Relaxed structures from a DFT study of these cases:
- a 2-atom W cluster on bare wurtzite ZnO(10-10)
- a single W adatom on bare wurtzite ZnO(10-10)
- a 3-atom W cluster on bare wurtzite ZnO(10-10)
- a 4-atom W cluster on bare wurtzite ZnO(10-10)
- a 5-atom W cluster on bare wurtzite ZnO(10-10)
- a 6-atom W cluster on bare wurtzite ZnO(10-10)

They can include metastable forms and reference structures, such as a clean host or a free molecule. Learned potentials proposed many of the starting structures, and made any amorphous part.

A slab (O64W3Zn64), relaxed in PBEsol with the first 64 atoms held:
131
Lattice="12.9027 0 0 0 10.3924 0 0 0 27.8" pbc="T T F"
O 1.607 1.972 2
O 4.833 1.972 2
O 8.059 1.972 2
O 11.284 1.972 2
O 1.607 7.168 2
O 4.833 7.168 2
O 8.059 7.168 2
O 11.284 7.168 2
Zn 1.607 0.163 2.344
Zn 4.833 0.163 2.344
Zn 8.059 0.163 2.344
Zn 11.284 0.163 2.344
Zn 1.607 5.359 2.344
Zn 4.833 5.359 2.344
Zn 8.059 5.359 2.344
Zn 11.284 5.359 2.344
Zn 3.22 2.578 2.815
Zn 6.446 2.578 2.815
Zn 9.671 2.578 2.815
Zn 12.897 2.578 2.815
Zn 3.22 7.774 2.815
Zn 6.446 7.774 2.815
Zn 9.671 7.774 2.815
Zn 12.897 7.774 2.815
O 3.22 4.541 2.964
O 6.446 4.541 2.964
O 9.671 4.541 2.964
O 12.897 4.541 2.964
O 3.22 9.737 2.964
O 6.446 9.737 2.964
O 9.671 9.737 2.964
O 12.897 9.737 2.964
O 3.22 1.941 4.765
O 6.446 1.941 4.765
O 9.671 1.941 4.765
O 12.897 1.941 4.765
O 3.22 7.137 4.765
O 6.446 7.137 4.765
O 9.671 7.137 4.765
O 12.897 7.137 4.765
Zn 3.22 5.179 4.878
Zn 6.446 5.179 4.878
Zn 9.671 5.179 4.878
Zn 12.897 5.179 4.878
Zn 3.22 10.376 4.878
Zn 6.446 10.376 4.878
Zn 9.671 10.376 4.878
Zn 12.897 10.376 4.878
Zn 1.607 2.556 5.675
Zn 4.833 2.556 5.675
Zn 8.059 2.556 5.675
Zn 11.284 2.556 5.675
Zn 1.607 7.752 5.675
Zn 4.833 7.752 5.675
Zn 8.059 7.752 5.675
Zn 11.284 7.752 5.675
O 1.607 4.53 5.758
O 4.833 4.53 5.758
O 8.059 4.53 5.758
O 11.284 4.53 5.758
O 1.607 9.726 5.758
O 4.833 9.726 5.758
O 8.059 9.726 5.758
O 11.284 9.726 5.758
O 1.638 1.928 7.572
O 4.818 1.94 7.6
O 8.074 1.94 7.6
O 11.253 1.928 7.573
Zn 1.676 5.184 7.586
Zn 11.216 5.184 7.586
O 4.832 7.121 7.57
O 8.059 7.121 7.57
O 1.633 7.15 7.556
O 11.259 7.15 7.556
Zn 1.651 10.359 7.617
Zn 11.24 10.359 7.616
Zn 4.829 5.14 7.658
Zn 8.063 5.14 7.658
Zn 4.829 10.35 7.662
Zn 8.062 10.35 7.662
O 12.897 4.435 8.314
Zn 12.897 7.861 8.341
Zn 12.897 2.477 8.43
Zn 3.235 7.818 8.438
Zn 9.657 7.819 8.438
Zn 3.212 2.567 8.52
Zn 6.446 2.588 8.466
Zn 9.679 2.567 8.52
Zn 6.446 7.755 8.459
O 3.193 4.542 8.649
O 9.699 4.542 8.649
O 6.446 4.552 8.611
O 6.446 9.726 8.602
O 12.897 9.814 8.564
O 3.2 9.776 8.671
O 9.692 9.776 8.671
Zn 12.896 5.127 10.034
O 12.898 7.065 10.118
O 3.306 7.157 10.336
O 9.585 7.157 10.336
Zn 12.897 0.091 10.392
O 6.446 1.956 10.406
O 6.445 7.127 10.41
O 3.107 1.988 10.508
O 9.784 1.988 10.508
O 12.897 2.06 10.457
Zn 3.248 5.21 10.546
Zn 9.642 5.211 10.546
Zn 6.446 10.389 10.537
Zn 9.759 -0.001 10.614
Zn 6.445 5.154 10.574
Zn 3.132 10.391 10.614
Zn 4.816 2.736 11.021
Zn 8.075 2.736 11.021
Zn 4.879 8.037 10.994
Zn 8.011 8.037 10.993
Zn 1.579 2.967 11.113
Zn 11.312 2.967 11.113
Zn 1.711 7.701 11.137
Zn 11.179 7.703 11.138
O 4.805 4.552 11.405
O 8.086 4.552 11.405
O 4.793 9.836 11.39
O 8.098 9.835 11.39
O 1.412 4.865 11.508
O 11.478 4.864 11.506
O 1.45 9.682 11.543
O 11.441 9.684 11.543
W 12.895 6.239 12.473
W 12.896 8.691 12.721
W 12.899 7.305 14.554

A slab (O64W3Zn64), relaxed in rev-vdW-DF2 with the first 64 atoms held:
131
Lattice="12.9027 0 0 0 10.3924 0 0 0 27.8" pbc="T T F"
O 1.607 1.972 2
O 4.833 1.972 2
O 8.059 1.972 2
O 11.284 1.972 2
O 1.607 7.168 2
O 4.833 7.168 2
O 8.059 7.168 2
O 11.284 7.168 2
Zn 1.607 0.163 2.344
Zn 4.833 0.163 2.344
Zn 8.059 0.163 2.344
Zn 11.284 0.163 2.344
Zn 1.607 5.359 2.344
Zn 4.833 5.359 2.344
Zn 8.059 5.359 2.344
Zn 11.284 5.359 2.344
Zn 3.22 2.578 2.815
Zn 6.446 2.578 2.815
Zn 9.671 2.578 2.815
Zn 12.897 2.578 2.815
Zn 3.22 7.774 2.815
Zn 6.446 7.774 2.815
Zn 9.671 7.774 2.815
Zn 12.897 7.774 2.815
O 3.22 4.541 2.964
O 6.446 4.541 2.964
O 9.671 4.541 2.964
O 12.897 4.541 2.964
O 3.22 9.737 2.964
O 6.446 9.737 2.964
O 9.671 9.737 2.964
O 12.897 9.737 2.964
O 3.22 1.941 4.765
O 6.446 1.941 4.765
O 9.671 1.941 4.765
O 12.897 1.941 4.765
O 3.22 7.137 4.765
O 6.446 7.137 4.765
O 9.671 7.137 4.765
O 12.897 7.137 4.765
Zn 3.22 5.179 4.878
Zn 6.446 5.179 4.878
Zn 9.671 5.179 4.878
Zn 12.897 5.179 4.878
Zn 3.22 10.376 4.878
Zn 6.446 10.376 4.878
Zn 9.671 10.376 4.878
Zn 12.897 10.376 4.878
Zn 1.607 2.556 5.675
Zn 4.833 2.556 5.675
Zn 8.059 2.556 5.675
Zn 11.284 2.556 5.675
Zn 1.607 7.752 5.675
Zn 4.833 7.752 5.675
Zn 8.059 7.752 5.675
Zn 11.284 7.752 5.675
O 1.607 4.53 5.758
O 4.833 4.53 5.758
O 8.059 4.53 5.758
O 11.284 4.53 5.758
O 1.607 9.726 5.758
O 4.833 9.726 5.758
O 8.059 9.726 5.758
O 11.284 9.726 5.758
O 1.636 1.931 7.592
O 4.818 1.94 7.622
O 8.073 1.94 7.622
O 11.255 1.931 7.593
Zn 1.673 5.167 7.615
Zn 11.218 5.167 7.615
O 1.635 7.146 7.571
O 4.834 7.121 7.59
O 8.057 7.121 7.591
O 11.255 7.145 7.571
Zn 1.652 10.351 7.642
Zn 11.238 10.351 7.642
Zn 4.829 5.129 7.686
Zn 8.063 5.129 7.686
Zn 4.829 10.341 7.691
Zn 8.062 10.341 7.691
O 12.897 4.441 8.392
Zn 12.896 7.845 8.387
Zn 12.897 2.467 8.493
Zn 6.446 2.571 8.529
Zn 6.446 7.738 8.524
Zn 3.235 7.802 8.495
Zn 9.656 7.802 8.496
Zn 3.21 2.548 8.584
Zn 9.681 2.548 8.584
O 12.897 9.811 8.613
O 3.193 4.536 8.703
O 6.446 4.549 8.669
O 9.697 4.536 8.704
O 6.446 9.722 8.658
O 3.199 9.773 8.726
O 9.693 9.773 8.727
Zn 12.896 5.124 10.133
O 12.894 7.079 10.186
O 3.302 7.142 10.404
O 9.588 7.141 10.405
Zn 12.896 0.057 10.469
O 6.445 1.944 10.482
O 12.897 2.041 10.524
O 6.445 7.118 10.488
O 3.107 1.975 10.583
O 9.784 1.974 10.584
Zn 3.247 5.182 10.623
Zn 9.644 5.181 10.623
Zn 6.446 10.365 10.614
Zn 6.446 5.133 10.656
Zn 3.13 10.368 10.699
Zn 9.761 10.367 10.701
Zn 4.815 2.698 11.18
Zn 8.075 2.697 11.18
Zn 1.699 7.668 11.235
Zn 11.19 7.67 11.236
Zn 4.87 7.993 11.151
Zn 8.02 7.992 11.151
Zn 1.57 2.912 11.29
Zn 11.32 2.912 11.291
O 4.804 4.537 11.521
O 8.087 4.537 11.521
O 4.793 9.815 11.505
O 8.098 9.815 11.505
O 1.416 4.841 11.622
O 11.476 4.84 11.624
O 1.446 9.659 11.652
O 11.446 9.659 11.654
W 12.899 6.199 12.638
W 12.899 8.661 12.869
W 0.001 7.275 14.72

A slab (O64W4Zn64), relaxed in r2SCAN+rVV10 with the first 64 atoms held:
132
Lattice="12.9027 0 0 0 10.3924 0 0 0 27.8" pbc="T T F"
O 1.607 1.972 2
O 4.833 1.972 2
O 8.059 1.972 2
O 11.284 1.972 2
O 1.607 7.168 2
O 4.833 7.168 2
O 8.059 7.168 2
O 11.284 7.168 2
Zn 1.607 0.163 2.344
Zn 4.833 0.163 2.344
Zn 8.059 0.163 2.344
Zn 11.284 0.163 2.344
Zn 1.607 5.359 2.344
Zn 4.833 5.359 2.344
Zn 8.059 5.359 2.344
Zn 11.284 5.359 2.344
Zn 3.22 2.578 2.815
Zn 6.446 2.578 2.815
Zn 9.671 2.578 2.815
Zn 12.897 2.578 2.815
Zn 3.22 7.774 2.815
Zn 6.446 7.774 2.815
Zn 9.671 7.774 2.815
Zn 12.897 7.774 2.815
O 3.22 4.541 2.964
O 6.446 4.541 2.964
O 9.671 4.541 2.964
O 12.897 4.541 2.964
O 3.22 9.737 2.964
O 6.446 9.737 2.964
O 9.671 9.737 2.964
O 12.897 9.737 2.964
O 3.22 1.941 4.765
O 6.446 1.941 4.765
O 9.671 1.941 4.765
O 12.897 1.941 4.765
O 3.22 7.137 4.765
O 6.446 7.137 4.765
O 9.671 7.137 4.765
O 12.897 7.137 4.765
Zn 3.22 5.179 4.878
Zn 6.446 5.179 4.878
Zn 9.671 5.179 4.878
Zn 12.897 5.179 4.878
Zn 3.22 10.376 4.878
Zn 6.446 10.376 4.878
Zn 9.671 10.376 4.878
Zn 12.897 10.376 4.878
Zn 1.607 2.556 5.675
Zn 4.833 2.556 5.675
Zn 8.059 2.556 5.675
Zn 11.284 2.556 5.675
Zn 1.607 7.752 5.675
Zn 4.833 7.752 5.675
Zn 8.059 7.752 5.675
Zn 11.284 7.752 5.675
O 1.607 4.53 5.758
O 4.833 4.53 5.758
O 8.059 4.53 5.758
O 11.284 4.53 5.758
O 1.607 9.726 5.758
O 4.833 9.726 5.758
O 8.059 9.726 5.758
O 11.284 9.726 5.758
O 1.569 1.921 7.524
O 4.872 1.922 7.526
O 8.069 1.913 7.558
O 11.274 1.914 7.559
Zn 1.565 5.2 7.602
Zn 4.877 5.201 7.602
O 8.054 7.118 7.587
O 11.292 7.118 7.586
O 1.605 7.163 7.584
O 4.837 7.163 7.584
Zn 1.604 10.348 7.625
Zn 4.838 10.348 7.624
Zn 8.065 10.328 7.642
Zn 11.281 10.329 7.642
Zn 8.06 5.139 7.661
Zn 11.283 5.139 7.66
Zn 3.22 2.689 8.203
Zn 6.465 2.615 8.391
Zn 12.88 2.615 8.391
Zn 9.671 2.542 8.464
O 3.221 4.636 8.519
Zn 6.454 7.739 8.499
Zn 12.891 7.739 8.499
Zn 3.221 7.765 8.468
Zn 9.673 7.763 8.469
O 9.672 4.511 8.601
O 0.028 4.568 8.647
O 6.413 4.569 8.649
O 0.017 9.712 8.604
O 3.221 9.724 8.612
O 6.425 9.712 8.603
O 9.672 9.729 8.607
O 3.215 2.008 9.992
O 6.519 1.944 10.283
O 12.823 1.942 10.282
Zn 3.223 5.277 10.344
Zn 3.224 0.107 10.38
O 9.669 1.903 10.404
O 9.674 7.118 10.398
Zn 6.574 10.385 10.445
Zn 12.777 10.383 10.447
Zn 9.672 5.157 10.537
O 0.06 7.124 10.465
O 6.38 7.125 10.466
O 3.221 7.24 10.468
Zn 0.07 5.145 10.595
Zn 6.371 5.146 10.597
Zn 9.674 10.324 10.565
Zn 1.569 2.533 10.98
Zn 4.864 2.543 10.963
Zn 8.09 2.782 11.012
Zn 11.25 2.778 11.008
Zn 8.056 7.883 11.058
Zn 11.289 7.886 11.059
Zn 1.597 8.018 11.124
Zn 4.843 8.022 11.119
O 8.019 4.589 11.38
O 11.324 4.584 11.377
O 8.05 9.709 11.412
O 11.297 9.712 11.414
O 1.793 4.489 11.534
O 4.648 4.494 11.549
O 1.582 9.891 11.581
O 4.866 9.892 11.575
W 3.219 3.484 12.679
W 2.083 0.905 13.001
W 4.368 0.917 12.987
W 3.23 2.299 14.706

A slab (O64W4Zn64), relaxed in r2SCAN+rVV10 with the first 64 atoms held:
132
Lattice="12.9027 0 0 0 10.3924 0 0 0 27.8" pbc="T T F"
O 1.607 1.972 2
O 4.833 1.972 2
O 8.059 1.972 2
O 11.284 1.972 2
O 1.607 7.168 2
O 4.833 7.168 2
O 8.059 7.168 2
O 11.284 7.168 2
Zn 1.607 0.163 2.344
Zn 4.833 0.163 2.344
Zn 8.059 0.163 2.344
Zn 11.284 0.163 2.344
Zn 1.607 5.359 2.344
Zn 4.833 5.359 2.344
Zn 8.059 5.359 2.344
Zn 11.284 5.359 2.344
Zn 3.22 2.578 2.815
Zn 6.446 2.578 2.815
Zn 9.671 2.578 2.815
Zn 12.897 2.578 2.815
Zn 3.22 7.774 2.815
Zn 6.446 7.774 2.815
Zn 9.671 7.774 2.815
Zn 12.897 7.774 2.815
O 3.22 4.541 2.964
O 6.446 4.541 2.964
O 9.671 4.541 2.964
O 12.897 4.541 2.964
O 3.22 9.737 2.964
O 6.446 9.737 2.964
O 9.671 9.737 2.964
O 12.897 9.737 2.964
O 3.22 1.941 4.765
O 6.446 1.941 4.765
O 9.671 1.941 4.765
O 12.897 1.941 4.765
O 3.22 7.137 4.765
O 6.446 7.137 4.765
O 9.671 7.137 4.765
O 12.897 7.137 4.765
Zn 3.22 5.179 4.878
Zn 6.446 5.179 4.878
Zn 9.671 5.179 4.878
Zn 12.897 5.179 4.878
Zn 3.22 10.376 4.878
Zn 6.446 10.376 4.878
Zn 9.671 10.376 4.878
Zn 12.897 10.376 4.878
Zn 1.607 2.556 5.675
Zn 4.833 2.556 5.675
Zn 8.059 2.556 5.675
Zn 11.284 2.556 5.675
Zn 1.607 7.752 5.675
Zn 4.833 7.752 5.675
Zn 8.059 7.752 5.675
Zn 11.284 7.752 5.675
O 1.607 4.53 5.758
O 4.833 4.53 5.758
O 8.059 4.53 5.758
O 11.284 4.53 5.758
O 1.607 9.726 5.758
O 4.833 9.726 5.758
O 8.059 9.726 5.758
O 11.284 9.726 5.758
O 1.592 7.126 7.533
O 4.874 7.108 7.522
O 8.09 7.106 7.549
O 11.268 7.109 7.548
O 8.055 1.921 7.585
O 11.292 1.939 7.59
O 1.603 1.956 7.581
O 4.822 1.95 7.584
Zn 4.836 5.138 7.626
Zn 8.071 5.132 7.639
Zn 11.288 5.134 7.645
Zn 1.613 5.154 7.624
Zn 1.589 10.387 7.617
Zn 4.841 10.381 7.621
Zn 11.256 10.355 7.641
Zn 8.055 10.336 7.656
Zn 3.242 7.895 8.213
Zn 6.479 7.807 8.362
Zn 12.875 7.819 8.355
Zn 3.211 2.518 8.508
Zn 6.443 2.525 8.489
Zn 9.669 2.574 8.468
Zn 12.901 2.569 8.492
Zn 9.679 7.743 8.473
O 0.025 4.536 8.607
O 3.221 4.489 8.593
O 6.434 4.495 8.578
O 9.677 4.538 8.608
O 9.662 9.713 8.604
O 0.001 9.777 8.597
O 3.213 9.829 8.616
O 6.407 9.757 8.633
O 3.275 7.16 9.999
O 6.575 7.114 10.226
O 12.841 7.151 10.23
O 9.677 1.918 10.395
Zn 3.244 5.242 10.369
Zn 6.592 5.168 10.419
O 9.703 7.117 10.41
Zn 12.866 0.023 10.49
O 6.377 1.901 10.461
O 0.075 2 10.47
O 3.188 1.994 10.523
Zn 12.81 5.216 10.468
Zn 9.646 10.348 10.544
Zn 3.215 10.39 10.518
Zn 9.684 5.146 10.563
Zn 6.373 10.307 10.571
Zn 1.65 7.724 10.836
Zn 4.903 7.625 10.948
Zn 8.049 2.679 11.04
Zn 11.279 2.726 11.041
Zn 8.104 7.961 11.013
Zn 11.305 7.982 11.008
Zn 4.829 2.787 11.111
Zn 1.609 2.923 11.152
O 8.066 4.502 11.4
O 11.31 4.544 11.407
O 8.005 9.766 11.396
O 11.299 9.793 11.389
O 4.882 4.681 11.492
O 1.587 9.682 11.454
O 1.624 4.844 11.594
O 4.7 9.555 11.597
W 2.269 6.271 13.02
W 4.542 6.002 13.054
W 4.035 8.466 13.224
W 1.765 8.711 13.216

A slab (O64W4Zn64), relaxed in r2SCAN+rVV10 with the first 64 atoms held:
132
Lattice="12.9027 0 0 0 10.3924 0 0 0 27.8" pbc="T T F"
O 1.607 1.972 2
O 4.833 1.972 2
O 8.059 1.972 2
O 11.284 1.972 2
O 1.607 7.168 2
O 4.833 7.168 2
O 8.059 7.168 2
O 11.284 7.168 2
Zn 1.607 0.163 2.344
Zn 4.833 0.163 2.344
Zn 8.059 0.163 2.344
Zn 11.284 0.163 2.344
Zn 1.607 5.359 2.344
Zn 4.833 5.359 2.344
Zn 8.059 5.359 2.344
Zn 11.284 5.359 2.344
Zn 3.22 2.578 2.815
Zn 6.446 2.578 2.815
Zn 9.671 2.578 2.815
Zn 12.897 2.578 2.815
Zn 3.22 7.774 2.815
Zn 6.446 7.774 2.815
Zn 9.671 7.774 2.815
Zn 12.897 7.774 2.815
O 3.22 4.541 2.964
O 6.446 4.541 2.964
O 9.671 4.541 2.964
O 12.897 4.541 2.964
O 3.22 9.737 2.964
O 6.446 9.737 2.964
O 9.671 9.737 2.964
O 12.897 9.737 2.964
O 3.22 1.941 4.765
O 6.446 1.941 4.765
O 9.671 1.941 4.765
O 12.897 1.941 4.765
O 3.22 7.137 4.765
O 6.446 7.137 4.765
O 9.671 7.137 4.765
O 12.897 7.137 4.765
Zn 3.22 5.179 4.878
Zn 6.446 5.179 4.878
Zn 9.671 5.179 4.878
Zn 12.897 5.179 4.878
Zn 3.22 10.376 4.878
Zn 6.446 10.376 4.878
Zn 9.671 10.376 4.878
Zn 12.897 10.376 4.878
Zn 1.607 2.556 5.675
Zn 4.833 2.556 5.675
Zn 8.059 2.556 5.675
Zn 11.284 2.556 5.675
Zn 1.607 7.752 5.675
Zn 4.833 7.752 5.675
Zn 8.059 7.752 5.675
Zn 11.284 7.752 5.675
O 1.607 4.53 5.758
O 4.833 4.53 5.758
O 8.059 4.53 5.758
O 11.284 4.53 5.758
O 1.607 9.726 5.758
O 4.833 9.726 5.758
O 8.059 9.726 5.758
O 11.284 9.726 5.758
O 1.646 1.922 7.524
O 11.245 1.922 7.524
O 4.843 1.913 7.559
O 8.049 1.914 7.559
Zn 1.65 5.197 7.602
Zn 11.242 5.197 7.602
O 4.826 7.118 7.586
O 8.065 7.118 7.586
O 1.611 7.16 7.583
O 11.28 7.16 7.583
Zn 1.612 10.349 7.624
Zn 4.836 10.329 7.642
Zn 8.055 10.329 7.642
Zn 11.28 10.349 7.624
Zn 4.834 5.139 7.66
Zn 8.057 5.139 7.66
Zn 12.897 2.686 8.206
Zn 3.237 2.615 8.391
Zn 9.654 2.615 8.391
Zn 6.446 2.543 8.463
O 12.897 4.632 8.521
Zn 3.226 7.74 8.498
Zn 9.665 7.74 8.498
Zn 6.446 7.763 8.466
Zn 12.897 7.761 8.465
O 6.446 4.511 8.598
O 3.187 4.568 8.648
O 9.704 4.568 8.648
O 3.197 9.712 8.604
O 6.446 9.729 8.605
O 9.694 9.712 8.604
O 12.897 9.719 8.606
O 12.896 1.992 9.99
O 3.288 1.944 10.283
O 9.603 1.943 10.283
Zn 12.897 5.278 10.344
Zn 12.896 0.092 10.379
O 6.446 1.904 10.402
O 6.446 7.116 10.394
Zn 3.338 10.385 10.448
Zn 9.553 10.384 10.448
Zn 6.446 5.155 10.534
O 3.154 7.123 10.464
O 9.737 7.124 10.464
O 12.897 7.24 10.467
Zn 3.144 5.144 10.595
Zn 9.747 5.144 10.594
Zn 6.446 10.325 10.561
Zn 1.635 2.531 10.974
Zn 11.256 2.531 10.976
Zn 4.863 2.778 11.006
Zn 8.029 2.778 11.006
Zn 4.83 7.886 11.051
Zn 8.062 7.886 11.051
Zn 1.618 8.019 11.119
Zn 11.273 8.018 11.122
O 4.793 4.585 11.376
O 8.099 4.585 11.376
O 4.821 9.711 11.408
O 8.07 9.711 11.408
O 1.421 4.494 11.546
O 11.47 4.494 11.544
O 1.631 9.891 11.582
O 11.261 9.891 11.583
W 12.898 3.49 12.679
W 1.138 0.915 13
W 11.754 0.914 13.001
W 12.897 2.297 14.708

A slab (O64W4Zn64), relaxed in r2SCAN+rVV10 with the first 64 atoms held:
132
Lattice="12.9027 0 0 0 10.3924 0 0 0 27.8" pbc="T T F"
O 1.607 1.972 2
O 4.833 1.972 2
O 8.059 1.972 2
O 11.284 1.972 2
O 1.607 7.168 2
O 4.833 7.168 2
O 8.059 7.168 2
O 11.284 7.168 2
Zn 1.607 0.163 2.344
Zn 4.833 0.163 2.344
Zn 8.059 0.163 2.344
Zn 11.284 0.163 2.344
Zn 1.607 5.359 2.344
Zn 4.833 5.359 2.344
Zn 8.059 5.359 2.344
Zn 11.284 5.359 2.344
Zn 3.22 2.578 2.815
Zn 6.446 2.578 2.815
Zn 9.671 2.578 2.815
Zn 12.897 2.578 2.815
Zn 3.22 7.774 2.815
Zn 6.446 7.774 2.815
Zn 9.671 7.774 2.815
Zn 12.897 7.774 2.815
O 3.22 4.541 2.964
O 6.446 4.541 2.964
O 9.671 4.541 2.964
O 12.897 4.541 2.964
O 3.22 9.737 2.964
O 6.446 9.737 2.964
O 9.671 9.737 2.964
O 12.897 9.737 2.964
O 3.22 1.941 4.765
O 6.446 1.941 4.765
O 9.671 1.941 4.765
O 12.897 1.941 4.765
O 3.22 7.137 4.765
O 6.446 7.137 4.765
O 9.671 7.137 4.765
O 12.897 7.137 4.765
Zn 3.22 5.179 4.878
Zn 6.446 5.179 4.878
Zn 9.671 5.179 4.878
Zn 12.897 5.179 4.878
Zn 3.22 10.376 4.878
Zn 6.446 10.376 4.878
Zn 9.671 10.376 4.878
Zn 12.897 10.376 4.878
Zn 1.607 2.556 5.675
Zn 4.833 2.556 5.675
Zn 8.059 2.556 5.675
Zn 11.284 2.556 5.675
Zn 1.607 7.752 5.675
Zn 4.833 7.752 5.675
Zn 8.059 7.752 5.675
Zn 11.284 7.752 5.675
O 1.607 4.53 5.758
O 4.833 4.53 5.758
O 8.059 4.53 5.758
O 11.284 4.53 5.758
O 1.607 9.726 5.758
O 4.833 9.726 5.758
O 8.059 9.726 5.758
O 11.284 9.726 5.758
O 1.589 7.131 7.549
O 11.302 7.131 7.549
O 1.579 1.941 7.556
O 4.813 1.933 7.569
O 8.078 1.933 7.569
O 11.312 1.941 7.556
Zn 1.613 5.153 7.632
Zn 11.278 5.153 7.632
O 4.835 7.118 7.551
O 8.056 7.118 7.551
Zn 1.608 10.377 7.614
Zn 11.283 10.377 7.614
Zn 4.826 5.135 7.651
Zn 8.065 5.135 7.651
Zn 4.828 10.356 7.651
Zn 8.063 10.356 7.651
Zn 6.446 2.561 8.442
Zn 3.211 7.76 8.403
Zn 6.446 7.763 8.429
Zn 9.68 7.76 8.403
Zn 3.178 2.573 8.479
Zn 9.713 2.573 8.479
Zn 12.897 2.606 8.526
O 6.446 4.522 8.545
O 12.897 4.568 8.54
Zn 12.897 7.727 8.493
O 12.897 9.719 8.547
O 3.208 4.535 8.556
O 9.683 4.534 8.556
O 3.194 9.73 8.563
O 6.446 9.725 8.56
O 9.698 9.73 8.563
O 3.167 1.907 10.35
O 3.2 7.117 10.291
O 6.446 7.114 10.348
O 9.692 7.117 10.292
Zn 12.897 0.004 10.357
O 6.446 1.922 10.366
O 9.724 1.907 10.35
O 12.897 1.961 10.374
O 12.897 7.153 10.404
Zn 3.158 5.139 10.512
Zn 6.446 5.132 10.5
Zn 9.733 5.139 10.512
Zn 12.897 5.126 10.462
Zn 3.125 10.346 10.487
Zn 9.766 10.346 10.487
Zn 6.446 10.354 10.518
Zn 4.792 2.717 10.943
Zn 8.1 2.717 10.943
Zn 4.817 7.923 10.918
Zn 8.074 7.922 10.918
Zn 1.736 8.122 11.013
Zn 11.156 8.122 11.013
O 4.809 4.536 11.277
O 8.082 4.536 11.277
O 4.777 9.741 11.277
O 8.114 9.741 11.277
Zn 1.599 2.654 11.382
Zn 11.292 2.654 11.382
O 1.571 4.543 11.381
O 11.321 4.543 11.381
W 1.214 10.006 12.735
W 11.678 10.006 12.735
O 1.787 1.307 12.849
O 11.105 1.307 12.85
W 12.897 7.455 12.881
W 12.897 8.746 14.65

A slab (O64W4Zn64), relaxed in PBEsol with the first 64 atoms held:
132
Lattice="12.9027 0 0 0 10.3924 0 0 0 27.8" pbc="T T F"
O 1.607 1.972 2
O 4.833 1.972 2
O 8.059 1.972 2
O 11.284 1.972 2
O 1.607 7.168 2
O 4.833 7.168 2
O 8.059 7.168 2
O 11.284 7.168 2
Zn 1.607 0.163 2.344
Zn 4.833 0.163 2.344
Zn 8.059 0.163 2.344
Zn 11.284 0.163 2.344
Zn 1.607 5.359 2.344
Zn 4.833 5.359 2.344
Zn 8.059 5.359 2.344
Zn 11.284 5.359 2.344
Zn 3.22 2.578 2.815
Zn 6.446 2.578 2.815
Zn 9.671 2.578 2.815
Zn 12.897 2.578 2.815
Zn 3.22 7.774 2.815
Zn 6.446 7.774 2.815
Zn 9.671 7.774 2.815
Zn 12.897 7.774 2.815
O 3.22 4.541 2.964
O 6.446 4.541 2.964
O 9.671 4.541 2.964
O 12.897 4.541 2.964
O 3.22 9.737 2.964
O 6.446 9.737 2.964
O 9.671 9.737 2.964
O 12.897 9.737 2.964
O 3.22 1.941 4.765
O 6.446 1.941 4.765
O 9.671 1.941 4.765
O 12.897 1.941 4.765
O 3.22 7.137 4.765
O 6.446 7.137 4.765
O 9.671 7.137 4.765
O 12.897 7.137 4.765
Zn 3.22 5.179 4.878
Zn 6.446 5.179 4.878
Zn 9.671 5.179 4.878
Zn 12.897 5.179 4.878
Zn 3.22 10.376 4.878
Zn 6.446 10.376 4.878
Zn 9.671 10.376 4.878
Zn 12.897 10.376 4.878
Zn 1.607 2.556 5.675
Zn 4.833 2.556 5.675
Zn 8.059 2.556 5.675
Zn 11.284 2.556 5.675
Zn 1.607 7.752 5.675
Zn 4.833 7.752 5.675
Zn 8.059 7.752 5.675
Zn 11.284 7.752 5.675
O 1.607 4.53 5.758
O 4.833 4.53 5.758
O 8.059 4.53 5.758
O 11.284 4.53 5.758
O 1.607 9.726 5.758
O 4.833 9.726 5.758
O 8.059 9.726 5.758
O 11.284 9.726 5.758
O 1.592 7.122 7.534
O 4.875 7.106 7.524
O 8.054 1.918 7.589
O 11.292 1.935 7.593
O 1.605 1.958 7.588
O 4.821 1.952 7.591
Zn 4.83 5.136 7.633
Zn 8.072 5.131 7.641
Zn 11.288 5.133 7.648
Zn 1.614 5.15 7.631
O 8.089 7.107 7.554
O 11.271 7.109 7.554
Zn 11.258 10.35 7.646
Zn 1.589 10.387 7.62
Zn 4.842 10.38 7.624
Zn 8.055 10.332 7.658
Zn 3.242 7.901 8.21
Zn 6.476 7.804 8.374
Zn 12.88 7.816 8.367
Zn 3.211 2.523 8.517
Zn 6.445 2.525 8.494
Zn 9.668 2.571 8.473
Zn 12.898 2.566 8.497
Zn 9.681 7.743 8.477
O 0.025 4.534 8.62
O 3.218 4.495 8.627
O 6.434 4.496 8.587
O 9.678 4.535 8.616
O 9.662 9.713 8.614
O 0.003 9.775 8.611
O 3.213 9.834 8.626
O 6.406 9.756 8.643
O 3.28 7.175 9.996
O 6.576 7.112 10.243
O 12.847 7.144 10.245
O 9.675 1.908 10.406
Zn 6.607 5.166 10.429
Zn 3.225 5.264 10.408
O 9.707 7.109 10.421
Zn 12.866 0.006 10.51
O 6.376 1.893 10.476
O 0.071 1.984 10.481
O 3.19 1.977 10.54
Zn 12.799 5.209 10.484
Zn 3.219 10.366 10.537
Zn 9.685 5.139 10.574
Zn 6.378 10.297 10.583
Zn 9.646 10.341 10.559
Zn 1.659 7.703 10.871
Zn 8.048 2.689 11.028
Zn 11.276 2.732 11.028
Zn 4.902 7.598 10.974
Zn 8.113 7.972 11.005
Zn 11.307 7.989 11.001
Zn 4.827 2.81 11.076
Zn 1.608 2.921 11.127
O 8.072 4.503 11.427
O 11.305 4.54 11.435
O 8.006 9.767 11.426
O 11.295 9.791 11.417
O 4.895 4.692 11.508
O 1.589 9.684 11.499
O 1.597 4.807 11.639
O 4.699 9.537 11.634
W 2.272 6.255 13.015
W 4.515 5.979 13.078
W 4.042 8.432 13.238
W 1.78 8.691 13.238
